Relaxed structures: Mg3Ag2Te4

In Mg3Ag2Te4, one Te atom in 16 was replaced by Se, Sb or Bi. All runs used one cell of 36 atoms, in which the atoms and the lattice relaxed.

Se substituting for Te in Mg3Ag2Te4 (P-43m), 1 in 16, relaxed in PBEsol (VASP):
{"group": "R3m", "cell": {"a": 18.213, "c": 11.205}, "sites": [["Ag", "3a", 0, 0, 0.473], ["Ag", "3a", 0, 0, 0.9917], ["Ag", "9b", 0.0001, 0.5, 0.4943], ["Ag", "9b", 0.1683, 0.3366, 0.3272], ["Mg", "9b", 0.0797, 0.1593, 0.1747], ["Mg", "9b", 0.1642, 0.0821, 0.8351], ["Mg", "18c", 0.0844, 0.4156, 0.1696], ["Se", "3a", 0, 0, 0.2401], ["Te", "9b", 0.0856, 0.1713, 0.9228], ["Te", "9b", 0.1589, 0.0794, 0.5837], ["Te", "9b", 0.1668, 0.3337, 0.5831], ["Te", "18c", 0.0874, 0.4169, 0.9191]]}

Sb substituting for Te in Mg3Ag2Te4 (P-43m), 1 in 16, relaxed in PBEsol (VASP):
{"group": "R3m", "cell": {"a": 18.308, "c": 11.217}, "sites": [["Ag", "3a", 0, 0, 0.0166], ["Ag", "3a", 0, 0, 0.4989], ["Ag", "9b", 0.0003, 0.5002, 0.9998], ["Ag", "9b", 0.0014, 0.5007, 0.5014], ["Mg", "9b", 0.082, 0.1639, 0.1673], ["Mg", "9b", 0.1671, 0.0835, 0.8329], ["Mg", "18c", 0.0004, 0.2498, 0.4981], ["Sb", "3a", 0, 0, 0.2609], ["Te", "9b", 0.0003, 0.5002, 0.2541], ["Te", "9b", 0.0839, 0.1678, 0.9141], ["Te", "9b", 0.1646, 0.0823, 0.5814], ["Te", "18c", 0.084, 0.415, 0.9137]]}

Bi substituting for Te in Mg3Ag2Te4 (P-43m), 1 in 16, relaxed in PBEsol (VASP):
{"group": "R3m", "cell": {"a": 18.33, "c": 11.23}, "sites": [["Ag", "3a", 0, 0, 0.0241], ["Ag", "3a", 0, 0, 0.5263], ["Ag", "9b", 0.0024, 0.5012, 0.5054], ["Ag", "9b", 0.0026, 0.5013, 0.0036], ["Bi", "3a", 0, 0, 0.2757], ["Mg", "9b", 0.0818, 0.1635, 0.1627], ["Mg", "9b", 0.1688, 0.0844, 0.8301], ["Mg", "18c", 0.0015, 0.2512, 0.4951], ["Te", "9b", 0.0006, 0.5003, 0.2564], ["Te", "9b", 0.0828, 0.1656, 0.9103], ["Te", "9b", 0.1686, 0.0843, 0.5785], ["Te", "18c", 0.0839, 0.4158, 0.9105]]}
